Relaxed structures: I4/mcm W5Si3(110) on F-43m CdSe(110)

3 cells of W5Si3(110) on 4 of CdSe(110), with [1-11] along [1-1-2]; the film is strained by +4.0% and +1.3% in the plane and −1.8% along its normal. The learned potential PET-MAD placed the film on the substrate, for up to three pairs of terminations. DFT then relaxed up to 6 Å on each side of the interface, with the rest of the substrate held and the rest of the film rigid, and the same atoms of each slab alone.

The interface (44 Cd, 44 Se, 36 Si and 60 W atoms), relaxed in r2SCAN+rVV10:
184
Lattice="4.3211 6.1109 0 -12.9632 6.1109 0 0 0 50.4" pbc="T T F"
Se -2.155 1.693 7.177
Se -10.797 7.804 7.177
Se -6.476 7.804 7.177
Se -2.155 7.804 7.177
Cd 0.005 0.479 7.909
Cd -8.637 6.59 7.909
Cd -4.316 6.59 7.909
Cd 0.005 6.59 7.909
Cd -6.477 3.071 9.401
Cd -2.156 3.071 9.401
Cd 2.165 3.071 9.401
Cd -6.477 9.182 9.401
Se -8.639 4.598 9.571
Se -4.318 4.598 9.571
Se 0.003 4.598 9.571
Se -8.639 10.708 9.571
Se -2.156 1.574 11.639
Se -10.798 7.685 11.639
Se -6.477 7.685 11.639
Se -2.156 7.685 11.639
Cd 0.005 0.041 11.728
Cd -8.637 6.152 11.728
Cd -4.316 6.152 11.728
Cd 0.005 6.152 11.728
Cd -6.482 3.055 13.833
Cd -2.16 3.055 13.833
Cd 2.16 3.055 13.833
Se -8.642 4.583 13.833
Se -4.321 4.583 13.833
Se 0 4.583 13.833
Cd -6.482 9.166 13.833
Se -8.642 10.694 13.833
Cd 0 0 15.994
Se -2.16 1.528 15.994
Cd -8.642 6.111 15.994
Cd -4.321 6.111 15.994
Cd 0 6.111 15.994
Se -10.803 7.639 15.994
Se -6.482 7.639 15.994
Se -2.16 7.639 15.994
Cd -6.482 3.055 18.154
Cd -2.16 3.055 18.154
Cd 2.16 3.055 18.154
Se -8.642 4.583 18.154
Se -4.321 4.583 18.154
Se 0 4.583 18.154
Cd -6.482 9.166 18.154
Se -8.642 10.694 18.154
Cd 0 0 20.315
Se -2.16 1.528 20.315
Cd -8.642 6.111 20.315
Cd -4.321 6.111 20.315
Cd 0 6.111 20.315
Se -10.803 7.639 20.315
Se -6.482 7.639 20.315
Se -2.16 7.639 20.315
Cd -6.482 3.055 22.476
Cd -2.16 3.055 22.476
Cd 2.16 3.055 22.476
Se -8.642 4.583 22.476
Se -4.321 4.583 22.476
Se 0 4.583 22.476
Cd -6.482 9.166 22.476
Se -8.642 10.694 22.476
Cd -8.57 6.216 24.535
Cd -12.95 6.112 24.635
Cd -4.378 6.135 24.638
Cd 0.022 6.053 24.631
Se -10.774 7.615 24.581
Se -2.141 7.553 24.588
Se -2.192 1.473 24.65
Se -6.454 7.777 24.784
Se -0.045 4.104 26.41
Cd -6.449 3.2 26.483
Se -8.611 4.656 26.637
Se -4.234 4.577 26.802
Cd -10.626 9.086 26.786
Se -8.713 10.913 26.927
Cd -2.298 2.766 26.972
Cd -6.542 9.394 26.984
Cd 0.384 5.461 28.493
Cd -7.326 5.891 28.673
Se -10.077 7.415 28.763
Se -2.731 8.632 29.11
Cd -4.255 5.144 29.418
Cd 3.717 5.855 29.37
Se -6.754 8.68 29.735
Se -2.396 2.576 29.797
Si -1.596 7.359 30.807
Si 1.199 3.572 30.907
W -6.551 4.348 30.944
W 0.854 6.38 30.948
W -9.17 8.518 30.929
W -1.261 4.767 31.009
Si -8.934 5.494 30.972
W -11.353 6.923 30.985
W -4.453 8.862 31.02
W -0.741 2.074 31.795
W -4.165 2.881 31.834
W -6.875 6.922 31.832
W -6.728 10.443 31.81
W 3.18 4.873 31.906
W -3.681 6.232 31.918
W -2.418 8.598 33.115
Si -2.248 4.177 33.174
W 0.433 4.528 33.249
Si -5.543 4.925 33.163
Si -12.323 6.236 33.212
W -9.615 6.604 33.241
Si 1.692 6.926 33.198
Si -5.127 8.248 33.247
W -11.085 8.613 33.246
Si -8.399 8.963 33.23
W -8.226 4.51 33.259
W -0.987 6.583 33.288
W -0.861 2.081 34.494
W -4.005 2.936 34.487
W 3.149 4.929 34.537
W -3.701 6.202 34.523
W -6.902 6.995 34.499
W -6.649 10.283 34.492
Si 1.156 3.51 35.484
W -6.288 4.357 35.516
W -1.423 4.713 35.533
Si -8.919 5.571 35.483
W -11.509 6.766 35.549
Si -1.743 7.681 35.465
W 0.894 6.418 35.56
W -9.18 8.429 35.566
W -4.321 8.815 35.554
Si -0.99 0.472 36.536
Si -2.43 2.51 36.537
Si -3.87 4.546 36.536
Si -5.311 6.584 36.537
Si -6.751 8.62 36.536
Si -8.191 10.658 36.537
W -4.86 2.319 37.518
W -0.001 2.699 37.519
W 2.342 4.356 37.518
W -7.741 6.394 37.518
W -2.882 6.773 37.519
W -5.763 10.847 37.519
Si -7.471 3.53 37.618
Si -0.269 5.567 37.618
Si -10.352 7.604 37.618
W -2.289 4.134 38.545
W -5.449 4.956 38.545
W -12.372 6.171 38.545
W 1.753 6.993 38.545
W -5.17 8.208 38.545
W -8.33 9.03 38.545
W 0.454 4.543 39.82
W -8.194 4.552 39.819
W -9.628 6.58 39.82
W -0.992 6.589 39.819
W -11.075 8.626 39.819
W -2.426 8.617 39.82
Si -0.771 2.146 39.883
Si -4.081 2.866 39.883
Si 3.12 4.903 39.883
Si -3.651 6.22 39.883
Si -6.962 6.94 39.883
Si -6.532 10.294 39.883
W -2.22 4.182 41.25
W -5.514 4.908 41.249
W -12.303 6.219 41.25
W 1.688 6.945 41.249
W -5.101 8.256 41.25
W -8.395 8.982 41.249
W 0.036 2.72 42.175
Si -7.469 3.531 42.179
W 2.318 4.334 42.177
W -10.047 4.757 42.175
Si -0.267 5.568 42.179
W -7.764 6.371 42.177
W -2.845 6.793 42.175
Si -10.35 7.605 42.179
W -0.562 8.408 42.177
Si -0.988 0.472 43.23
Si -2.426 2.51 43.23
Si -3.869 4.545 43.23
Si -5.306 6.584 43.23
Si -6.749 8.62 43.23
Si -8.187 10.658 43.23

The strained slab of I4/mcm W5Si3(110) alone (36 Si and 60 W atoms), relaxed in r2SCAN+rVV10:
96
Lattice="4.3211 6.1109 0 -12.9632 6.1109 0 0 0 25.6" pbc="T T F"
Si 1.171 3.481 6.534
Si -8.911 5.518 6.534
Si -1.709 7.555 6.534
W -6.444 4.213 6.813
W -1.297 4.785 6.813
W 0.758 6.25 6.813
W -11.38 6.822 6.813
W -9.325 8.287 6.813
W -4.178 8.859 6.813
W -0.829 2.128 7.662
W -4.029 2.797 7.662
W 3.173 4.834 7.662
W -3.709 6.202 7.662
W -6.91 6.871 7.662
W -6.59 10.276 7.662
Si -2.244 4.136 8.962
W -8.203 4.494 8.997
W 0.463 4.507 8.996
Si -5.495 4.864 8.962
Si -12.327 6.173 8.962
W -9.619 6.544 8.996
W -1.001 6.531 8.997
Si 1.707 6.901 8.962
Si -5.125 8.21 8.962
W -11.084 8.568 8.997
W -2.417 8.581 8.996
Si -8.375 8.938 8.962
W -0.848 2.07 10.279
W -4.011 2.855 10.278
W 3.19 4.892 10.278
W -3.728 6.144 10.279
W -6.892 6.929 10.278
W -6.609 10.218 10.279
Si 1.171 3.481 11.249
Si -8.912 5.519 11.249
Si -1.71 7.556 11.249
W -6.298 4.313 11.3
W -1.443 4.687 11.301
W 0.904 6.35 11.3
W -11.525 6.724 11.301
W -9.178 8.387 11.3
W -4.323 8.761 11.301
Si -2.43 2.463 12.31
Si -3.87 4.499 12.309
Si -5.311 6.537 12.31
Si 3.331 6.536 12.309
Si -6.751 8.573 12.309
Si -8.191 10.611 12.31
W -0.001 2.652 13.292
W 2.342 4.309 13.291
W -7.741 6.346 13.291
W -2.882 6.726 13.292
W -0.539 8.383 13.291
W -5.762 10.8 13.292
Si -0.269 5.52 13.391
Si -10.351 7.557 13.391
Si -3.15 9.594 13.391
W -2.289 4.087 14.318
W -5.449 4.909 14.318
W -12.372 6.124 14.318
W 1.753 6.946 14.318
W -5.17 8.161 14.318
W -8.329 8.983 14.318
W -8.194 4.505 15.592
W 0.454 4.496 15.593
W -9.628 6.533 15.593
W -0.992 6.541 15.592
W -11.074 8.578 15.592
W -2.426 8.57 15.593
Si -0.771 2.099 15.656
Si -4.081 2.819 15.656
Si 3.12 4.856 15.656
Si -3.651 6.173 15.656
Si -6.962 6.893 15.656
Si -6.532 10.247 15.656
W -2.22 4.135 17.023
W -5.514 4.86 17.022
W -12.302 6.172 17.023
W 1.688 6.897 17.022
W -5.101 8.209 17.023
W -8.395 8.934 17.022
W 0.036 2.672 17.948
W 2.318 4.287 17.949
W -7.764 6.324 17.949
W -2.845 6.746 17.948
W -0.562 8.361 17.949
W -5.725 10.82 17.948
Si -0.267 5.521 17.951
Si -10.349 7.558 17.951
Si -3.148 9.595 17.951
Si -2.426 2.463 19.003
Si -3.868 4.498 19.002
Si -5.306 6.537 19.003
Si 3.333 6.535 19.002
Si -6.749 8.572 19.002
Si -8.187 10.611 19.003

The interface (44 Cd, 44 Se, 36 Si and 60 W atoms), relaxed in r2SCAN+rVV10:
184
Lattice="4.3211 6.1109 0 -12.9632 6.1109 0 0 0 50.4" pbc="T T F"
Se -2.155 1.693 7.024
Se -10.797 7.804 7.024
Se -6.476 7.804 7.024
Se -2.155 7.804 7.024
Cd 0.005 0.479 7.756
Cd -8.637 6.59 7.756
Cd -4.316 6.59 7.756
Cd 0.005 6.59 7.756
Cd -6.477 3.071 9.248
Cd -2.156 3.071 9.248
Cd 2.165 3.071 9.248
Cd -6.477 9.182 9.248
Se -8.639 4.598 9.418
Se -4.318 4.598 9.418
Se 0.003 4.598 9.418
Se -8.639 10.708 9.418
Se -2.156 1.574 11.486
Se -10.798 7.685 11.486
Se -6.477 7.685 11.486
Se -2.156 7.685 11.486
Cd 0.005 0.041 11.575
Cd -8.637 6.152 11.575
Cd -4.316 6.152 11.575
Cd 0.005 6.152 11.575
Cd -6.482 3.055 13.68
Cd -2.16 3.055 13.68
Cd 2.16 3.055 13.68
Se -8.642 4.583 13.68
Se -4.321 4.583 13.68
Se 0 4.583 13.68
Cd -6.482 9.166 13.68
Se -8.642 10.694 13.68
Cd 0 0 15.841
Se -2.16 1.528 15.841
Cd -8.642 6.111 15.841
Cd -4.321 6.111 15.841
Cd 0 6.111 15.841
Se -10.803 7.639 15.841
Se -6.482 7.639 15.841
Se -2.16 7.639 15.841
Cd -6.482 3.055 18.001
Cd -2.16 3.055 18.001
Cd 2.16 3.055 18.001
Se -8.642 4.583 18.001
Se -4.321 4.583 18.001
Se 0 4.583 18.001
Cd -6.482 9.166 18.001
Se -8.642 10.694 18.001
Cd 0 0 20.162
Se -2.16 1.528 20.162
Cd -8.642 6.111 20.162
Cd -4.321 6.111 20.162
Cd 0 6.111 20.162
Se -10.803 7.639 20.162
Se -6.482 7.639 20.162
Se -2.16 7.639 20.162
Cd -6.482 3.055 22.322
Cd -2.16 3.055 22.322
Cd 2.16 3.055 22.322
Se -8.642 4.583 22.322
Se -4.321 4.583 22.322
Se 0 4.583 22.322
Cd -6.482 9.166 22.322
Se -8.642 10.694 22.322
Se -2.124 1.412 24.315
Cd -0.122 6.307 24.326
Se -10.787 7.557 24.434
Cd -8.62 6.031 24.528
Cd -4.28 6.156 24.513
Se -6.489 7.597 24.514
Cd -8.584 12.13 24.519
Se -2.212 7.846 24.637
Cd -2.265 3.225 26.157
Se -0.051 4.609 26.328
Cd 2.06 3.053 26.502
Se -8.64 10.476 26.536
Se -8.786 4.533 26.723
Cd -6.411 3.361 26.849
Se -4.193 4.797 26.866
Cd -6.502 8.932 26.851
Se -2.199 1.477 28.129
Cd 0.089 5.802 28.593
Se -6.562 6.882 28.632
Se -11.566 7.9 28.724
Cd 3.901 5.813 28.761
Cd -9.519 6.009 28.821
Se -1.464 7.935 29.032
Cd -3.449 4.657 29.567
Si -1.944 2.447 30.27
Si -4.934 6.797 30.294
Si -7.574 10.622 30.371
Si 0.462 5.358 31.111
W -4.521 2.437 31.227
W 0.606 2.641 31.162
Si -7.152 3.744 31.229
W -7.352 6.484 31.206
W -2.518 6.971 31.166
W 2.994 4.409 31.336
Si -9.867 7.706 31.269
W -9.603 4.882 31.384
W -1.752 4.436 32.027
W -5.026 4.905 32.097
W 2.243 6.937 32.15
W -11.958 6.334 32.208
W -4.753 8.378 32.212
W -7.766 8.945 32.173
W -0.456 6.676 33.4
Si -0.297 2.274 33.481
Si -3.595 2.988 33.476
W 0.913 4.599 33.513
Si -3.153 6.234 33.489
Si -6.508 6.955 33.523
W -1.994 8.658 33.499
W -7.695 4.611 33.603
W -9.206 6.611 33.571
W -10.553 8.714 33.582
Si -6.053 10.3 33.592
Si -9.403 11.12 33.585
W -1.838 4.226 34.8
W -4.955 5.002 34.825
W -11.878 6.282 34.836
W 2.257 7.066 34.818
W -4.689 8.281 34.847
W -7.868 9.041 34.847
Si 0.169 5.683 35.731
Si -6.949 3.537 35.786
Si -9.875 7.665 35.807
W -4.385 2.384 35.873
W 0.477 2.766 35.872
W 2.817 4.421 35.873
W -9.606 4.803 35.872
W -7.266 6.458 35.873
W -2.404 6.84 35.872
Si -0.515 0.537 36.851
Si -1.955 2.573 36.851
Si -3.395 4.611 36.851
Si -4.836 6.647 36.851
Si -6.276 8.685 36.851
Si -7.716 10.721 36.851
W -5.825 4.42 37.833
W -0.967 4.8 37.834
W 1.377 6.457 37.833
W -11.049 6.837 37.834
W -8.706 8.494 37.833
W -3.847 8.874 37.834
Si 1.646 3.594 37.933
Si -8.436 5.631 37.933
Si -1.234 7.668 37.933
W -0.373 2.166 38.864
W -3.533 2.98 38.867
W -3.254 6.24 38.864
W -6.414 7.054 38.867
W -6.135 10.314 38.864
W -9.294 11.128 38.867
W -7.743 4.594 40.143
W 0.954 4.626 40.145
W -0.541 6.631 40.143
W -9.128 6.663 40.145
W -10.624 8.668 40.143
W -1.927 8.7 40.145
Si -1.75 4.253 40.177
Si -5.033 4.963 40.175
Si -11.833 6.29 40.177
Si 2.169 7 40.175
Si -4.631 8.327 40.177
Si -7.914 9.037 40.175
W -0.402 2.302 41.564
W -3.503 2.84 41.563
W -3.283 6.376 41.564
W -6.383 6.914 41.563
W -6.163 10.45 41.564
W -9.264 10.988 41.563
W -5.825 4.371 42.418
W -0.957 4.85 42.419
W 1.377 6.408 42.418
W -11.039 6.887 42.419
W -8.705 8.445 42.418
W -3.837 8.924 42.419
Si 1.649 3.59 42.532
Si -8.434 5.627 42.532
Si -1.232 7.664 42.532
Si -0.512 0.532 43.376
Si -3.393 4.606 43.376
Si -6.273 8.68 43.376

The strained slab of I4/mcm W5Si3(110) alone (36 Si and 60 W atoms), relaxed in r2SCAN+rVV10:
96
Lattice="4.3211 6.1109 0 -12.9632 6.1109 0 0 0 26.88" pbc="T T F"
Si -1.959 2.584 6.952
Si -4.84 6.657 6.952
Si -7.721 10.732 6.951
Si -7.002 3.602 7.708
Si 0.2 5.639 7.708
Si -9.882 7.676 7.708
W -4.39 2.328 7.906
W 0.472 2.84 7.907
W 2.812 4.365 7.906
W -9.611 4.877 7.907
W -7.27 6.402 7.906
W -2.409 6.914 7.907
W -1.908 4.359 8.755
W -4.892 4.883 8.755
W -11.991 6.395 8.755
W 2.31 6.92 8.755
W -4.789 8.432 8.755
W -7.773 8.957 8.755
Si -0.298 2.223 10.136
Si -3.622 2.944 10.136
W -7.662 4.649 10.102
W 0.861 4.592 10.102
Si -3.179 6.297 10.136
W -9.221 6.629 10.102
W -0.46 6.686 10.102
Si -6.502 7.018 10.136
W -10.543 8.723 10.102
W -2.019 8.666 10.102
Si -6.06 10.371 10.136
Si -9.383 11.092 10.136
W -1.825 4.235 11.423
W -4.975 5.005 11.423
W -11.908 6.272 11.423
W 2.226 7.043 11.423
W -4.706 8.309 11.423
W -7.856 9.079 11.423
Si -7.002 3.602 12.362
Si 0.2 5.639 12.362
Si -9.882 7.676 12.362
W -4.39 2.393 12.459
W 0.471 2.775 12.458
W 2.811 4.43 12.459
W -9.611 4.812 12.458
W -7.271 6.467 12.459
W -2.409 6.849 12.458
Si -0.52 0.546 13.438
Si -1.96 2.583 13.437
Si -3.401 4.62 13.438
Si -4.841 6.657 13.437
Si -6.281 8.694 13.438
Si -7.722 10.73 13.437
W -5.831 4.43 14.419
W -0.972 4.809 14.42
W 1.371 6.467 14.419
W -11.054 6.846 14.42
W -8.711 8.504 14.419
W -3.853 8.883 14.42
Si 1.641 3.603 14.52
Si -8.441 5.64 14.52
Si -1.24 7.677 14.52
W -0.379 2.175 15.451
W -3.538 2.989 15.453
W -3.259 6.249 15.451
W -6.419 7.063 15.453
W -6.14 10.323 15.451
W -9.3 11.137 15.453
W -7.748 4.604 16.729
W 0.949 4.635 16.731
W -0.547 6.64 16.729
W -9.134 6.672 16.731
W -10.629 8.677 16.729
W -1.932 8.709 16.731
Si -1.756 4.263 16.763
Si -5.039 4.973 16.762
Si -11.838 6.299 16.763
Si 2.163 7.01 16.762
Si -4.636 8.336 16.763
Si -7.919 9.046 16.762
W -3.508 2.849 18.149
W -6.389 6.923 18.149
W -9.269 10.997 18.149
W -0.407 2.311 18.151
W -3.288 6.385 18.151
W -6.169 10.459 18.151
W -5.83 4.38 19.005
W -0.962 4.859 19.006
W 1.372 6.417 19.005
W -11.044 6.896 19.006
W -8.711 8.454 19.005
W -3.843 8.933 19.006
Si 1.643 3.599 19.118
Si -8.439 5.636 19.118
Si -1.237 7.673 19.118
Si -0.517 0.542 19.962
Si -3.398 4.616 19.962
Si -6.279 8.69 19.962

The interface (44 Cd, 44 Se, 36 Si and 60 W atoms), relaxed in r2SCAN+rVV10:
184
Lattice="4.3211 6.1109 0 -12.9632 6.1109 0 0 0 50.4" pbc="T T F"
Se -2.155 1.693 7.135
Se -10.797 7.804 7.135
Se -6.476 7.804 7.135
Se -2.155 7.804 7.135
Cd 0.005 0.479 7.867
Cd -8.637 6.59 7.867
Cd -4.316 6.59 7.867
Cd 0.005 6.59 7.867
Cd -6.477 3.071 9.359
Cd -2.156 3.071 9.359
Cd 2.165 3.071 9.359
Cd -6.477 9.182 9.359
Se -8.639 4.598 9.529
Se -4.318 4.598 9.529
Se 0.003 4.598 9.529
Se -8.639 10.708 9.529
Se -2.156 1.574 11.597
Se -10.798 7.685 11.597
Se -6.477 7.685 11.597
Se -2.156 7.685 11.597
Cd 0.005 0.041 11.686
Cd -8.637 6.152 11.686
Cd -4.316 6.152 11.686
Cd 0.005 6.152 11.686
Cd -6.482 3.055 13.791
Cd -2.16 3.055 13.791
Cd 2.16 3.055 13.791
Se -8.642 4.583 13.791
Se -4.321 4.583 13.791
Se 0 4.583 13.791
Cd -6.482 9.166 13.791
Se -8.642 10.694 13.791
Cd 0 0 15.952
Se -2.16 1.528 15.952
Cd -8.642 6.111 15.952
Cd -4.321 6.111 15.952
Cd 0 6.111 15.952
Se -10.803 7.639 15.952
Se -6.482 7.639 15.952
Se -2.16 7.639 15.952
Cd -6.482 3.055 18.112
Cd -2.16 3.055 18.112
Cd 2.16 3.055 18.112
Se -8.642 4.583 18.112
Se -4.321 4.583 18.112
Se 0 4.583 18.112
Cd -6.482 9.166 18.112
Se -8.642 10.694 18.112
Cd 0 0 20.273
Se -2.16 1.528 20.273
Cd -8.642 6.111 20.273
Cd -4.321 6.111 20.273
Cd 0 6.111 20.273
Se -10.803 7.639 20.273
Se -6.482 7.639 20.273
Se -2.16 7.639 20.273
Cd -6.482 3.055 22.433
Cd -2.16 3.055 22.433
Cd 2.16 3.055 22.433
Se -8.642 4.583 22.433
Se -4.321 4.583 22.433
Se 0 4.583 22.433
Cd -6.482 9.166 22.433
Se -8.642 10.694 22.433
Se -10.764 7.519 24.422
Cd -0.017 0.033 24.522
Cd -4.237 6.185 24.532
Se -2.194 1.481 24.552
Cd -0.127 6.195 24.57
Se -6.446 7.624 24.594
Cd -8.571 6.048 24.657
Se -2.19 7.843 24.794
Cd 2.042 3.14 26.335
Se -8.624 10.553 26.502
Se -4.17 4.508 26.594
Cd -2.038 2.92 26.765
Se -0.096 4.655 26.774
Cd -6.398 9.176 26.757
Cd -6.529 3.393 27.033
Se -8.757 4.785 26.994
Cd -12.886 6.126 28.457
Cd -3.757 6.123 28.591
Se -6.32 7.219 28.56
Se 1.881 7.213 28.645
Se -11.042 7.969 28.581
Cd 0.641 4.347 29.342
Cd -9.034 6.285 29.271
Se -2.301 8.299 29.522
Si -1.777 1.411 30.874
Si -4.556 5.383 30.923
Si -6.096 7.5 30.88
Si -7.507 9.547 30.937
Si -8.976 11.512 30.912
Si -3.114 3.478 30.972
W -5.651 3.149 31.839
W -3.531 7.724 31.833
W -0.664 3.671 31.893
Si -8.232 4.479 31.894
W -10.733 5.67 31.94
Si -0.952 6.404 31.928
W -8.563 7.285 31.929
Si -11.073 8.473 31.888
W 1.507 5.185 31.963
W -0.072 1.049 32.813
W -3.377 1.729 32.845
W -6.243 5.752 32.809
W -5.801 9.149 32.844
W -2.961 5.149 32.89
W -9.138 9.87 32.869
Si -1.471 3.019 34.214
W 1.208 3.442 34.246
Si -4.824 3.795 34.203
Si 2.38 5.857 34.228
Si -4.374 7.132 34.196
W -1.688 7.508 34.232
Si -7.7 7.82 34.212
W -3.164 9.52 34.223
Si -7.276 11.202 34.21
W -8.93 5.434 34.253
W -0.315 5.427 34.265
W -10.374 7.483 34.25
W -0.145 0.971 35.528
W -3.282 1.792 35.536
W -6.162 5.854 35.52
W -5.922 9.099 35.516
W -3.041 5.059 35.562
W -9.036 9.937 35.55
Si -8.201 4.432 36.474
Si -0.999 6.469 36.474
Si -11.081 8.505 36.474
W -5.589 3.223 36.572
W -0.727 3.605 36.571
W 1.613 5.26 36.572
W -10.81 5.642 36.571
W -8.47 7.297 36.572
W -3.608 7.679 36.571
Si -1.718 1.376 37.551
Si -3.159 3.412 37.55
Si -4.599 5.45 37.551
Si -6.04 7.486 37.55
Si -7.48 9.524 37.551
Si -8.92 11.56 37.55
W 0.71 1.565 38.534
W -7.027 5.261 38.532
W -2.171 5.639 38.534
W 0.175 7.298 38.532
W -9.908 9.335 38.532
W -5.051 9.713 38.534
Si 0.442 4.434 38.605
Si -9.64 6.471 38.605
Si -2.438 8.508 38.605
W -1.556 3.015 39.568
W -4.756 3.808 39.572
W 2.446 5.845 39.572
W -4.436 7.089 39.568
W -7.637 7.882 39.572
W -7.317 11.163 39.568
W 1.159 3.415 40.844
W -0.275 5.446 40.846
W -8.924 5.452 40.844
W -10.357 7.483 40.846
W -1.722 7.489 40.844
W -3.156 9.52 40.846
Si -0.098 0.985 40.876
Si -3.332 1.763 40.875
Si -2.979 5.059 40.876
Si -6.213 5.837 40.875
Si -5.859 9.133 40.876
Si -9.093 9.911 40.875
W -1.462 3.082 42.203
W -4.849 3.74 42.203
W 2.353 5.777 42.203
W -4.343 7.156 42.203
W -7.729 7.814 42.203
W -7.224 11.23 42.203
W 0.858 1.667 43.025
W -7.171 5.151 43.023
W -2.023 5.741 43.025
W 0.031 7.188 43.023
W -10.052 9.225 43.023
W -4.903 9.815 43.025
Si 0.444 4.431 43.266
Si -9.638 6.468 43.266
Si -2.436 8.505 43.266

The strained slab of I4/mcm W5Si3(110) alone (36 Si and 60 W atoms), relaxed in r2SCAN+rVV10:
96
Lattice="4.3211 6.1109 0 -12.9632 6.1109 0 0 0 25.6" pbc="T T F"
Si -1.728 1.398 6.639
Si -4.608 5.472 6.639
Si -7.489 9.546 6.639
Si -3.168 3.435 6.702
Si -6.049 7.509 6.702
Si -8.929 11.583 6.702
Si -8.209 4.454 7.565
Si -1.008 6.491 7.565
Si -11.09 8.527 7.565
W -5.661 3.227 7.681
W -0.674 3.644 7.681
W 1.541 5.263 7.681
W -10.757 5.681 7.681
W -8.542 7.301 7.681
W -3.555 7.718 7.681
W -0.097 1.082 8.615
W -3.359 1.714 8.615
W -2.977 5.156 8.615
W -6.239 5.788 8.615
W -5.858 9.23 8.615
W -9.12 9.862 8.615
Si -1.501 3.069 9.957
W 1.189 3.451 9.971
Si -4.836 3.8 9.957
W -8.894 5.488 9.971
W -0.324 5.455 9.972
Si 2.366 5.837 9.957
Si -4.382 7.143 9.957
W -10.406 7.492 9.972
W -1.692 7.525 9.971
Si -7.716 7.874 9.957
W -3.204 9.529 9.972
Si -7.262 11.217 9.957
W -0.172 0.998 11.276
W -3.285 1.798 11.275
W -3.052 5.072 11.276
W -6.166 5.871 11.275
W -5.933 9.146 11.276
W -9.046 9.945 11.275
Si -8.211 4.453 12.211
Si -1.009 6.49 12.211
Si -11.091 8.527 12.211
W -5.599 3.244 12.309
W -0.737 3.626 12.309
W 1.603 5.281 12.309
W -10.819 5.663 12.309
W -8.479 7.318 12.309
W -3.618 7.7 12.309
Si -1.728 1.397 13.288
Si -3.169 3.434 13.288
Si -4.609 5.471 13.288
Si -6.049 7.508 13.288
Si -7.49 9.545 13.288
Si -8.93 11.582 13.288
W 0.7 1.586 14.271
Si 0.433 4.455 14.342
W -7.037 5.282 14.269
W -2.18 5.66 14.271
Si -9.65 6.492 14.342
W 0.165 7.319 14.269
Si -2.448 8.529 14.342
W -9.918 9.356 14.269
W -5.061 9.734 14.271
W -1.565 3.036 15.305
W -4.766 3.83 15.309
W 2.436 5.867 15.309
W -4.446 7.11 15.305
W -7.647 7.904 15.309
W -7.327 11.184 15.305
Si -0.108 1.007 16.613
Si -3.342 1.784 16.612
W 1.149 3.437 16.581
Si -2.989 5.081 16.613
W -8.934 5.474 16.581
W -0.285 5.468 16.583
Si -6.223 5.858 16.612
W -10.367 7.505 16.583
W -1.732 7.511 16.581
Si -5.869 9.155 16.613
W -3.165 9.542 16.583
Si -9.103 9.932 16.612
W -1.472 3.104 17.94
W -4.859 3.761 17.94
W 2.343 5.798 17.94
W -4.353 7.178 17.94
W -7.739 7.835 17.94
W -7.234 11.252 17.94
W 0.848 1.688 18.762
W -7.181 5.172 18.76
W -2.033 5.762 18.762
W 0.021 7.209 18.76
W -10.062 9.246 18.76
W -4.913 9.836 18.762
Si 0.435 4.452 19.003
Si -9.648 6.489 19.003
Si -2.446 8.526 19.003
